Relaxed structures: I4/mmm Ba4As2O(001) on P4/nmm WO3(001)

1 cell of Ba4As2O(001) on 1 of WO3(001), with [100] along [100]; the film is strained by +3.2% and +3.2% in the plane and −1.7% along its normal. The learned potential PET-MAD placed the film on the substrate, for up to three pairs of terminations. DFT then relaxed up to 6 Å on each side of the interface, with the rest of the substrate held and the rest of the film rigid, and the same atoms of each slab alone.

The interface (6 As, 12 Ba, 39 O and 12 W atoms), relaxed in r2SCAN+rVV10:
69
Lattice="5.3025 0 0 0 5.3025 0 0 0 64" pbc="T T F"
O 0 2.65 7.775
W 0.006 2.653 9.46
O 1.351 1.299 9.734
O 3.949 1.298 9.736
O 1.346 4.006 9.724
O 3.942 3.998 9.725
W 2.656 0.001 10.15
O 5.3 2.655 11.782
O 2.653 5.3 11.868
W 0 2.651 13.537
O 1.326 1.326 13.793
O 3.977 1.326 13.793
O 1.326 3.977 13.793
O 3.977 3.977 13.793
W 2.651 0 14.05
O 0 2.651 15.704
O 2.651 0 15.803
W 0 2.651 17.457
O 1.326 1.326 17.714
O 3.977 1.326 17.714
O 1.326 3.977 17.714
O 3.977 3.977 17.714
W 2.651 0 17.971
O 0 2.651 19.625
O 2.651 0 19.724
W 0 2.651 21.378
O 1.326 1.326 21.634
O 3.977 1.326 21.634
O 1.326 3.977 21.634
O 3.977 3.977 21.634
W 2.651 0 21.891
O 0 2.651 23.545
O 2.651 0 23.644
W 0 2.651 25.298
O 1.326 1.326 25.555
O 3.977 1.326 25.555
O 1.326 3.977 25.555
O 3.977 3.977 25.555
W 2.651 0 25.809
O 0.001 2.652 27.465
O 2.651 0 27.618
W -0.001 2.651 29.175
O 1.302 1.368 29.648
O 3.997 1.37 29.645
O 1.304 3.932 29.649
O 3.999 3.935 29.646
W 2.651 0 29.725
O 2.651 0.001 31.487
Ba 2.647 2.651 32.057
As 5.298 2.656 33.923
Ba 5.296 0.005 35.885
Ba 2.645 2.657 36.181
O 2.645 0.005 36.526
As 5.296 2.657 38.359
Ba 2.644 0.006 39.037
Ba 5.296 2.657 41.597
As 2.645 0.005 42.276
Ba 5.295 0.006 44.555
Ba 2.644 2.655 44.557
O 5.295 2.657 44.557
As 2.645 0.006 46.837
Ba 5.296 2.658 47.515
Ba 2.644 0.006 50.076
As 5.296 2.656 50.754
Ba 5.298 0.007 53.166
Ba 2.642 2.66 53.163
O 2.65 0.01 53.495
As 5.298 2.647 55.347
Ba 2.65 0.026 56.044

The strained slab of I4/mmm Ba4As2O(001) alone (6 As, 12 Ba and 3 O atoms), relaxed in r2SCAN+rVV10:
21
Lattice="5.3025 0 0 0 5.3025 0 0 0 36" pbc="T T F"
Ba 2.644 0.014 6.566
As 5.287 2.659 7.218
O 2.64 0.011 9.109
Ba 5.288 0.011 9.403
Ba 2.636 2.663 9.404
As 5.289 2.66 11.813
Ba 2.638 0.009 12.49
Ba 5.289 2.66 15.051
As 2.638 0.008 15.729
Ba 5.289 0.009 18.008
Ba 2.638 2.658 18.01
O 5.288 2.66 18.01
As 2.638 0.009 20.291
Ba 5.289 2.66 20.968
Ba 2.638 0.009 23.529
As 5.289 2.659 24.207
Ba 5.291 0.01 26.619
Ba 2.635 2.663 26.617
O 2.643 0.013 26.948
As 5.292 2.65 28.8
Ba 2.643 0.029 29.497
